Relaxed point defects in Cd3Ga2Ge3O12 (Ia-3d)

Each is one defect in a periodic cell, named by the atoms that it adds and removes. Nearby atoms may have rearranged, and its site needn't be the most stable one. Unless it was free, the lattice is the bulk crystal's, which may come from another functional.

Ga in place of one O atom (Cd12Ga9Ge12O47, charge +4, atomic moments summing to 0.7 μB), loosely relaxed in r2SCAN:
80
Lattice="6.1077 6.1077 -6.1077 6.1077 6.1077 6.1077 6.1077 -6.1077 -6.1077" pbc="T T T"
O 11.785 0.678 -10.397
Ge 10.663 0.075 -9.201
Ga 9.385 -2.784 -9.146
O 13.432 2.373 -8.767
O 9.573 1.289 -8.474
Ge 12.249 3.035 -7.631
O 8.493 3.876 -7.418
O 7.97 -0.413 -6.837
O 6.694 -4.329 -6.511
O 12.851 4.278 -6.495
O 11.642 1.827 -6.429
Ga 12.139 -0.052 -6.309
Cd 15.203 4.589 -6.175
Ge 9.164 -1.511 -6.11
Cd 9.123 1.501 -6.111
Ga 18.22 6.105 -6.082
Ge 9.172 4.696 -5.95
O 6.778 1.866 -5.761
O 10.403 -0.371 -5.485
O 7.871 5.768 -5.464
O 14.037 6.535 -5.494
O 8.518 -2.641 -4.912
O 9.667 3.37 -4.932
Cd 11.911 3.365 -4.662
Cd 6.163 -3.026 -4.601
Ge 6.129 3.058 -4.603
O 6.526 -0.632 -4.349
O 11.843 5.544 -4.246
O 8.762 1.187 -3.693
O 15.562 5.031 -3.731
O 9.538 7.33 -3.676
Ga 13.524 1.488 -3.604
O 4.882 2.43 -3.467
O 7.312 3.682 -3.449
O 13.461 8.652 -3.402
Cd 4.624 0.005 -3.179
Ga 9.121 -3.065 -3.077
Cd 10.633 -0.081 -3.102
Ge 7.613 -0.024 -3.081
Ga 9.103 3.004 -3.051
Cd 7.617 6.102 -3.091
Cd 13.703 6.302 -3.093
Ge 10.664 6.125 -3.037
O 11.013 2.382 -2.752
O 13.499 3.254 -2.745
O 4.914 -2.435 -2.64
O 9.558 4.855 -2.483
O 8.711 -1.256 -2.442
O 2.537 0.813 -2.331
O 6.459 0.608 -1.886
O 5.646 5.42 -1.925
O 11.799 6.773 -1.837
Cd 6.155 3.013 -1.526
Ge 12.166 2.979 -1.517
Cd 12.013 9.09 -1.508
O 8.509 2.661 -1.24
O 3.685 3.436 -1.211
O 9.707 8.789 -1.187
O 10.344 0.353 -0.709
O 7.902 6.475 -0.598
O 4.288 -0.341 -0.514
O 11.626 4.283 -0.495
Ge 9.159 1.497 -0.072
Cd 9.167 4.555 -0.074
Ga 12.255 6.099 -0.05
Ge 9.189 7.558 -0.051
Ga 6.128 0.07 -0.03
Cd 3.061 1.569 0.054
O 5.532 1.9 0.386
O 11.521 10.381 0.431
O 6.718 4.408 0.488
O 10.413 6.457 0.568
O 9.887 2.602 1.102
O 8.573 8.541 1.343
Ge 6.112 3.114 1.542
O 8.87 4.76 2.303
O 4.842 3.661 2.65
Ga 9.31 2.954 2.86
Ge 7.973 5.245 3.719
O 6.316 5.414 4.207

Ge in place of one O atom (Cd12Ga8Ge13O47, charge +2), loosely relaxed in r2SCAN:
80
Lattice="6.1077 6.1077 -6.1077 6.1077 6.1077 6.1077 6.1077 -6.1077 -6.1077" pbc="T T T"
O 11.78 0.649 -10.466
Ge 10.641 -0.011 -9.291
Ga 9.189 3.011 -9.178
O 13.481 2.311 -8.726
O 9.497 1.159 -8.622
Ge 12.228 2.986 -7.664
O 8.536 3.422 -7.355
O 7.97 -0.4 -6.749
O 11.408 1.711 -6.729
O 6.738 -4.305 -6.531
O 12.858 4.205 -6.512
Ga 11.961 -0.115 -6.426
Ge 9.146 -1.522 -6.055
Ga 6.158 -0.043 -6.109
Cd 9.091 1.535 -6.096
Ge 9.11 4.58 -6.149
Cd 15.243 4.56 -6.099
O 6.725 1.817 -5.709
O 7.913 5.734 -5.562
O 14.05 6.468 -5.468
O 10.373 -0.37 -5.409
O 8.504 -2.678 -4.886
O 9.594 3.464 -4.85
Cd 6.107 -3.076 -4.613
Ge 13.21 1.552 -4.593
Ge 6.12 3.052 -4.586
Cd 11.744 3.452 -4.619
O 6.535 -0.652 -4.282
O 11.803 5.591 -4.224
O 15.648 4.821 -3.731
O 9.554 7.337 -3.688
O 8.771 1.198 -3.638
O 13.432 8.579 -3.495
O 4.936 2.389 -3.441
O 7.317 3.686 -3.439
Cd 7.619 6.078 -3.263
Ga 9.141 -3.063 -3.071
Cd 13.729 6.075 -3.052
Cd 4.66 -0.076 -3.011
Ge 7.645 -0.034 -3.047
Cd 10.66 -0.029 -2.991
Ga 9.089 3.038 -2.978
Ge 10.66 6.155 -2.976
Ga 3.17 3.049 -2.916
O 4.936 -2.476 -2.704
O 13.483 3.539 -2.697
O 10.924 2.427 -2.605
O 8.749 -1.269 -2.41
O 9.486 4.96 -2.346
O 2.878 1.181 -2.208
O 5.735 5.408 -2.044
O 6.527 0.591 -1.821
O 11.826 6.767 -1.8
Cd 12.264 9.165 -1.553
Cd 6.137 2.978 -1.543
Ge 12.229 3.019 -1.544
O 8.471 2.667 -1.168
O 3.783 3.538 -1.159
O 9.818 8.767 -1.226
O 10.342 0.366 -0.653
O 4.338 -0.5 -0.557
O 11.637 4.265 -0.438
Ga 12.182 0.003 -0.055
O 7.753 6.725 -0.121
Ga 6.14 0.017 -0.008
Cd 3.123 1.525 0.049
Ge 9.145 1.504 0.002
Ge 9.355 7.598 -0.036
Cd 9.123 4.535 0.079
O 5.512 1.861 0.371
O 6.679 4.394 0.411
O 11.592 10.366 0.376
O 10.412 6.368 0.575
O 9.796 2.637 1.197
O 8.723 8.603 1.326
Ge 6.093 3.098 1.513
O 8.866 4.857 2.496
O 4.86 3.692 2.645
Ge 7.803 6.117 3.171
O 6.486 5.49 4.211

Ge in place of one O atom (Cd12Ga8Ge13O47, charge +4), loosely relaxed in r2SCAN:
80
Lattice="6.1077 6.1077 -6.1077 6.1077 6.1077 6.1077 6.1077 -6.1077 -6.1077" pbc="T T T"
O 11.793 0.668 -10.432
Ge 10.626 -0.014 -9.307
Ga 9.169 2.984 -9.097
O 13.494 2.343 -8.672
O 11.015 3.518 -8.563
O 9.578 1.15 -8.455
Ge 12.335 2.99 -7.533
O 8.482 3.45 -7.316
O 7.769 -0.407 -6.847
O 6.771 -4.301 -6.523
Ga 11.665 -0.364 -6.393
O 12.822 4.22 -6.355
O 12.071 1.592 -6.179
Ge 8.931 -1.554 -6.136
Ge 9.156 4.583 -6.12
Cd 15.248 4.588 -6.101
Ga 6.09 -0.12 -5.99
Cd 8.883 1.555 -6.043
O 6.612 1.814 -5.727
O 10.102 -0.331 -5.484
O 7.928 5.715 -5.544
O 14.041 6.502 -5.472
O 8.419 -2.683 -4.894
O 9.762 3.401 -4.928
Ge 6.097 3.083 -4.586
Cd 6.069 -3.115 -4.534
Cd 11.944 3.471 -4.458
O 6.54 -0.758 -4.227
O 11.86 5.708 -4.137
O 15.593 4.864 -3.77
O 8.713 1.206 -3.664
O 9.508 7.386 -3.722
O 7.345 3.668 -3.478
O 4.899 2.479 -3.424
O 13.374 8.537 -3.419
Cd 7.612 6.073 -3.2
Ga 9.146 -3.003 -3.092
Cd 13.759 6.13 -3.052
Cd 4.631 -0.059 -2.952
Ge 7.615 -0.032 -3.028
Cd 10.586 -0.011 -2.973
Ga 9.124 3.014 -3.042
Ga 3.099 3.055 -3.034
Ge 10.561 6.159 -3.034
O 11.001 2.346 -2.716
O 13.424 3.572 -2.741
O 9.508 4.853 -2.503
O 8.715 -1.239 -2.378
O 2.75 1.225 -2.35
O 5.708 5.415 -2.037
O 6.493 0.595 -1.813
Cd 6.181 2.946 -1.583
Cd 12.246 9.315 -1.555
Ge 12.216 2.974 -1.547
O 11.257 6.828 -1.531
O 9.906 9.007 -1.268
O 8.532 2.682 -1.179
O 3.664 3.56 -1.215
O 10.374 0.418 -0.634
O 8.3 6.56 -0.569
O 4.315 -0.399 -0.535
O 11.564 4.2 -0.436
Ge 9.847 7.543 -0.327
Ga 12.206 0.03 -0.03
Ga 6.126 0.072 0.023
Cd 3.076 1.543 0.007
Ge 9.157 1.524 0.022
Cd 9.246 4.518 0.033
O 5.525 1.93 0.337
O 11.616 10.427 0.39
O 6.687 4.476 0.482
O 10.481 6.401 0.865
Ge 7.508 7.245 0.932
O 8.736 8.544 1.092
O 9.769 2.618 1.29
Ge 6.09 3.108 1.529
O 8.842 4.827 2.514
O 4.833 3.792 2.558
Ge 7.772 6.097 3.111
O 6.442 5.585 4.13

Ge in place of one O atom (Cd12Ga8Ge13O47, charge -2), loosely relaxed in r2SCAN:
80
Lattice="6.1077 6.1077 -6.1077 6.1077 6.1077 6.1077 6.1077 -6.1077 -6.1077" pbc="T T T"
O 11.832 0.633 -10.39
Ge 10.685 -0.015 -9.197
O 13.458 2.45 -8.809
O 9.51 1.195 -8.67
Ge 12.202 3.064 -7.706
O 8.651 3.343 -7.282
O 11.425 1.74 -6.908
O 7.895 -0.351 -6.777
O 12.847 4.279 -6.565
O 6.764 -4.305 -6.507
Ge 9.061 -1.565 -6.201
Ga 12.163 -0.039 -6.249
Ge 9.16 4.549 -6.083
Cd 15.293 4.562 -6.073
Ga 6.158 6.08 -6.096
Cd 9.238 1.491 -6.04
O 10.301 -0.483 -5.655
O 6.729 1.849 -5.728
O 14.055 6.498 -5.518
O 7.986 5.699 -5.401
O 8.493 -2.677 -4.928
O 14.806 2.68 -4.899
O 9.798 3.476 -4.821
Cd 6.115 -3.07 -4.608
Ge 6.129 3.051 -4.57
Cd 12.197 3.404 -4.56
O 6.525 -0.608 -4.293
O 11.848 5.584 -4.26
Ge 12.31 1.048 -4.243
O 8.696 1.269 -3.696
O 15.663 4.855 -3.67
O 9.556 7.34 -3.711
O 7.344 3.707 -3.458
O 13.44 8.551 -3.462
O 4.938 2.407 -3.435
Ga 3.081 -3.055 -3.068
Ga 9.151 -3.055 -3.085
Cd 4.607 -0.034 -3.085
Ge 7.632 0.021 -3.072
Cd 7.637 6.118 -3.069
Ga 3.074 2.994 -3.039
Ga 9.136 3.065 -3.012
Ge 10.672 6.149 -3.034
Cd 13.75 6.128 -3.036
Cd 10.652 -0.126 -2.92
O 4.919 -2.382 -2.759
O 13.489 3.733 -2.534
O 8.737 -1.222 -2.437
O 9.566 4.921 -2.414
O 2.856 1.175 -2.295
O 10.773 2.483 -2.256
O 6.485 0.614 -1.851
O 5.722 5.39 -1.92
O 11.8 6.775 -1.829
Cd 6.086 3.03 -1.536
Ge 12.216 3.054 -1.492
Cd 12.254 9.171 -1.524
O 9.79 8.774 -1.254
O 8.403 2.638 -1.206
O 3.683 3.414 -1.242
O 7.991 6.502 -0.749
O 4.307 -0.463 -0.58
O 10.385 0.32 -0.57
O 11.637 4.299 -0.344
Ge 9.173 1.525 -0.054
Ga 6.125 0.034 -0.039
Cd 3.083 1.499 0.002
Cd 9.144 4.582 0.024
Ga 12.211 6.126 -0.003
Ge 9.168 7.626 -0.039
O 6.755 4.237 0.348
O 5.473 1.83 0.389
O 11.585 10.381 0.443
O 10.382 6.494 0.605
O 9.792 2.658 1.164
Ge 6.118 3.063 1.507
O 8.817 4.859 2.478
O 4.882 3.618 2.653
Ge 7.709 6.128 3.157
O 6.777 5.294 4.476

Ge in place of one O atom (Cd12Ga8Ge13O47, charge +3, atomic moments summing to 0.8 μB), loosely relaxed in r2SCAN:
80
Lattice="6.1077 6.1077 -6.1077 6.1077 6.1077 6.1077 6.1077 -6.1077 -6.1077" pbc="T T T"
O 11.779 0.656 -10.464
Ge 10.638 -0.005 -9.295
Ga 9.197 3.008 -9.154
O 13.475 2.304 -8.687
O 9.567 1.181 -8.531
Ge 12.249 2.986 -7.608
O 8.529 3.432 -7.346
O 7.947 -0.404 -6.771
O 6.75 -4.314 -6.541
O 11.576 1.723 -6.483
Ga 11.941 -0.204 -6.426
O 12.842 4.206 -6.438
Ge 9.108 -1.539 -6.074
Ga 6.153 -0.055 -6.112
Cd 9.078 1.533 -6.073
Ge 9.13 4.581 -6.14
Cd 15.247 4.584 -6.116
O 6.718 1.812 -5.704
O 7.908 5.72 -5.567
O 14.051 6.485 -5.478
O 10.345 -0.394 -5.436
O 8.477 -2.679 -4.884
O 9.655 3.462 -4.861
Ge 13.259 1.464 -4.71
Cd 6.098 -3.079 -4.59
Ge 6.111 3.054 -4.592
Cd 11.82 3.514 -4.524
O 6.517 -0.669 -4.282
O 11.809 5.653 -4.228
O 8.77 1.185 -3.652
O 15.608 4.86 -3.733
O 9.534 7.345 -3.693
O 4.898 2.412 -3.459
O 13.439 8.566 -3.48
O 7.32 3.67 -3.447
Cd 7.62 6.067 -3.269
Ga 9.134 -3.061 -3.078
Ge 7.633 -0.039 -3.058
Cd 4.653 -0.053 -3.015
Cd 10.631 -0.053 -3.003
Ga 9.099 3.031 -3.001
Ge 10.648 6.172 -2.983
Cd 13.728 6.155 -3.047
Ga 3.137 3.081 -2.949
O 10.96 2.409 -2.671
O 13.444 3.547 -2.741
O 4.934 -2.499 -2.629
O 8.721 -1.278 -2.401
O 9.496 4.95 -2.368
O 2.808 1.197 -2.276
O 5.733 5.407 -2.054
O 6.518 0.592 -1.831
O 11.793 6.778 -1.784
Cd 6.141 2.958 -1.561
Ge 12.227 3.002 -1.548
Cd 12.258 9.159 -1.545
O 8.499 2.673 -1.182
O 3.741 3.515 -1.176
O 9.836 8.793 -1.239
O 10.353 0.387 -0.668
O 4.318 -0.451 -0.573
O 11.622 4.243 -0.444
O 7.815 6.686 -0.165
Ge 9.407 7.601 -0.069
Ga 6.132 0.04 -0.01
Ga 12.178 0.004 -0.046
Cd 3.103 1.525 0.034
Ge 9.153 1.514 0.002
Cd 9.162 4.523 0.052
O 5.512 1.883 0.353
O 6.707 4.39 0.437
O 11.58 10.374 0.375
O 10.422 6.368 0.597
O 9.797 2.631 1.223
O 8.687 8.605 1.275
Ge 6.096 3.086 1.521
O 8.866 4.858 2.489
O 4.859 3.694 2.637
Ge 7.792 6.067 3.201
O 6.454 5.491 4.193

Ge in place of one O atom (Cd12Ga8Ge13O47, charge -1, atomic moments summing to 0.7 μB), loosely relaxed in r2SCAN:
80
Lattice="6.1077 6.1077 -6.1077 6.1077 6.1077 6.1077 6.1077 -6.1077 -6.1077" pbc="T T T"
O 11.826 0.632 -10.384
Ge 10.667 -0.016 -9.207
O 13.456 2.457 -8.797
O 9.502 1.192 -8.649
Ge 12.199 3.069 -7.696
O 8.596 3.389 -7.299
O 11.417 1.753 -6.88
O 7.912 -0.361 -6.764
O 12.849 4.284 -6.559
O 6.754 -4.312 -6.503
Ge 9.084 -1.555 -6.161
Ga 6.111 0 -6.107
Cd 9.213 1.501 -6.079
Cd 15.27 4.549 -6.07
Ge 9.162 4.557 -6.09
Ga 6.123 6.082 -6.083
O 6.742 1.834 -5.712
O 10.314 -0.464 -5.56
O 14.044 6.498 -5.503
O 7.965 5.699 -5.446
O 8.5 -2.68 -4.915
O 14.78 2.612 -4.886
O 9.774 3.457 -4.839
Cd 6.114 -3.07 -4.604
Ge 6.127 3.041 -4.569
Cd 12.095 3.482 -4.549
Ge 12.504 1.112 -4.354
O 6.538 -0.622 -4.289
O 11.836 5.621 -4.256
O 8.765 1.227 -3.683
O 15.651 4.854 -3.695
O 9.546 7.344 -3.689
O 7.348 3.682 -3.453
O 13.43 8.552 -3.455
O 4.927 2.406 -3.435
Ga 3.074 -3.056 -3.065
Ga 9.153 -3.044 -3.073
Cd 4.618 -0.031 -3.084
Ge 7.65 0.005 -3.07
Cd 7.638 6.105 -3.079
Ga 3.075 3.007 -3.027
Ga 9.145 3.042 -3.011
Cd 13.742 6.123 -3.029
Ge 10.668 6.156 -3.017
Cd 10.675 -0.086 -2.95
O 4.911 -2.383 -2.749
O 13.478 3.72 -2.553
O 8.765 -1.219 -2.43
O 10.839 2.413 -2.364
O 9.585 4.893 -2.43
O 2.857 1.178 -2.256
O 6.506 0.621 -1.858
O 5.704 5.385 -1.932
O 11.802 6.773 -1.814
Cd 6.095 3.022 -1.54
Ge 12.22 3.039 -1.497
Cd 12.243 9.163 -1.519
O 8.447 2.636 -1.208
O 3.692 3.449 -1.233
O 9.809 8.785 -1.243
O 8.014 6.493 -0.763
O 4.315 -0.462 -0.575
O 10.369 0.329 -0.577
O 11.625 4.28 -0.363
Ga 6.034 6.034 -0.173
Ge 9.201 7.611 -0.055
Ga 6.128 0.045 -0.044
Cd 3.089 1.511 0.024
Ge 9.162 1.517 -0.03
Cd 9.144 4.573 0.017
O 6.758 4.229 0.342
O 5.468 1.839 0.386
O 11.586 10.371 0.44
O 10.394 6.472 0.612
O 9.784 2.657 1.179
Ge 6.115 3.065 1.51
O 8.809 4.866 2.5
O 4.882 3.665 2.641
Ge 7.733 6.12 3.211
O 6.601 5.355 4.401

Ge in place of one Cd atom (Cd11Ga8Ge13O48, charge +2), loosely relaxed in r2SCAN:
80
Lattice="6.1077 6.1077 -6.1077 6.1077 6.1077 6.1077 6.1077 -6.1077 -6.1077" pbc="T T T"
O 12.148 0.444 -10.333
Ga 9.182 -3.03 -9.173
Ga 9.165 3.049 -9.16
Ga 15.165 3.052 -9.161
Ge 10.82 -0.01 -9.148
O 13.35 2.513 -8.809
O 9.689 1.204 -8.552
Ge 12.175 3.076 -7.628
O 8.524 3.419 -7.327
O 7.916 -0.388 -6.769
O 6.718 -4.269 -6.49
O 11.621 1.811 -6.514
O 12.79 4.284 -6.468
Ge 9.16 -1.515 -6.149
Cd 9.178 1.503 -6.127
Ge 9.208 4.512 -6.12
Cd 15.231 4.587 -6.143
Ga 12.173 6.099 -6.09
O 6.726 1.839 -5.746
O 10.419 -0.393 -5.591
O 14.015 6.508 -5.469
O 7.953 5.603 -5.38
O 8.555 -2.672 -4.941
O 14.676 2.701 -4.882
O 9.799 3.395 -4.885
Ge 6.041 3.047 -4.653
Cd 6.108 -2.974 -4.588
Cd 12.233 3.025 -4.58
O 6.508 -0.634 -4.292
O 12.583 0.615 -4.259
O 11.693 5.494 -4.246
O 8.731 1.215 -3.689
O 15.772 4.921 -3.669
O 7.296 3.788 -3.564
O 9.131 7.161 -3.615
Ge 7.628 5.713 -3.453
O 4.928 2.443 -3.427
O 13.44 8.508 -3.448
Cd 4.572 -0.006 -3.066
Ge 7.608 -0.009 -3.05
Cd 10.679 -0.046 -3.102
Ga 9.163 2.975 -3.058
Ge 10.536 6.126 -3.071
Cd 13.733 6.104 -3.064
O 10.988 2.466 -2.657
O 13.449 3.699 -2.658
O 4.84 -2.375 -2.628
O 9.212 4.94 -2.609
O 8.772 -1.203 -2.444
O 2.658 1.234 -2.439
O 6.122 5.558 -2.008
O 11.667 6.725 -1.858
O 6.484 0.622 -1.824
Cd 12.178 9.145 -1.557
Cd 6.112 2.984 -1.507
Ge 12.221 3.07 -1.532
O 3.736 3.502 -1.267
O 9.735 8.76 -1.25
O 8.53 2.678 -1.218
O 4.214 -0.371 -0.618
O 10.369 0.402 -0.597
O 8.009 6.464 -0.539
O 11.525 4.297 -0.449
Ga 12.194 -0.003 -0.083
Cd 3.029 1.551 -0.075
Ge 9.136 1.526 0.011
Ga 6.193 6.115 -0.006
Ga 12.191 6.114 -0.011
Ge 9.182 7.648 0.018
Cd 9.143 4.578 0.075
O 11.554 10.387 0.336
O 5.405 1.79 0.445
O 6.691 4.227 0.374
O 10.412 6.542 0.674
O 9.833 2.61 1.238
Ge 6.088 3.019 1.532
O 8.742 4.875 2.412
O 4.829 3.577 2.653
Ge 7.641 6.115 3.04
O 6.521 5.474 4.266

Ge in place of one Cd atom (Cd11Ga8Ge13O48, charge +1, atomic moments summing to 0.9 μB), loosely relaxed in r2SCAN:
80
Lattice="6.1077 6.1077 -6.1077 6.1077 6.1077 6.1077 6.1077 -6.1077 -6.1077" pbc="T T T"
O 11.971 0.475 -10.35
Ga 15.217 3.037 -9.168
Ge 10.725 -0.031 -9.141
O 13.397 2.491 -8.8
O 9.606 1.207 -8.551
Ge 12.199 3.057 -7.643
O 8.517 3.443 -7.326
O 7.921 -0.39 -6.757
O 6.723 -4.282 -6.49
O 11.598 1.821 -6.517
O 12.808 4.279 -6.497
Ge 9.15 -1.52 -6.131
Cd 9.169 1.51 -6.131
Ge 9.191 4.54 -6.113
Cd 15.233 4.577 -6.133
O 6.731 1.84 -5.723
O 10.386 -0.395 -5.531
O 14.032 6.509 -5.492
O 7.944 5.637 -5.377
O 8.53 -2.654 -4.917
O 14.656 2.67 -4.886
O 9.794 3.408 -4.895
Cd 6.112 -3.019 -4.581
Cd 12.232 3.032 -4.59
Ge 6.057 3.055 -4.629
O 6.499 -0.633 -4.285
O 12.586 0.614 -4.266
O 11.78 5.478 -4.272
O 8.729 1.232 -3.685
O 15.684 4.897 -3.688
O 9.422 7.278 -3.72
O 7.306 3.792 -3.532
O 4.911 2.442 -3.437
Ge 7.625 5.757 -3.412
O 13.436 8.517 -3.449
Cd 4.572 -0.01 -3.07
Ge 7.616 -0.009 -3.056
Cd 10.68 -0.03 -3.088
Ga 9.184 3.004 -3.061
Ga 15.266 3.059 -3.061
Ge 10.631 6.133 -3.09
Cd 13.731 6.103 -3.065
O 10.994 2.436 -2.658
O 13.432 3.676 -2.658
O 4.856 -2.41 -2.649
O 9.387 4.924 -2.583
O 8.772 -1.207 -2.445
O 2.66 1.218 -2.433
O 5.825 5.445 -1.887
O 11.751 6.723 -1.852
O 6.483 0.626 -1.842
Cd 6.094 3.029 -1.513
Ge 12.216 3.052 -1.525
Cd 12.188 9.14 -1.55
O 8.525 2.677 -1.235
O 3.685 3.465 -1.243
O 9.758 8.757 -1.235
O 4.231 -0.377 -0.619
O 10.363 0.401 -0.623
O 7.96 6.474 -0.565
O 11.545 4.276 -0.427
Ga 12.175 -0.001 -0.059
Ga 6.092 -0.003 -0.002
Cd 3.048 1.548 -0.031
Ge 9.14 1.534 -0.008
Cd 9.137 4.585 0.029
Ga 6.141 6.103 -0.02
Ga 12.198 6.106 -0.006
Ge 9.158 7.631 0.001
O 11.563 10.38 0.346
O 5.456 1.816 0.405
O 6.72 4.248 0.395
O 10.393 6.517 0.639
O 9.811 2.632 1.216
Ge 6.1 3.033 1.528
O 8.752 4.881 2.416
O 4.863 3.632 2.654
Ga 9.161 3.052 3.049
Ge 7.636 6.111 3.039
O 6.523 5.482 4.279
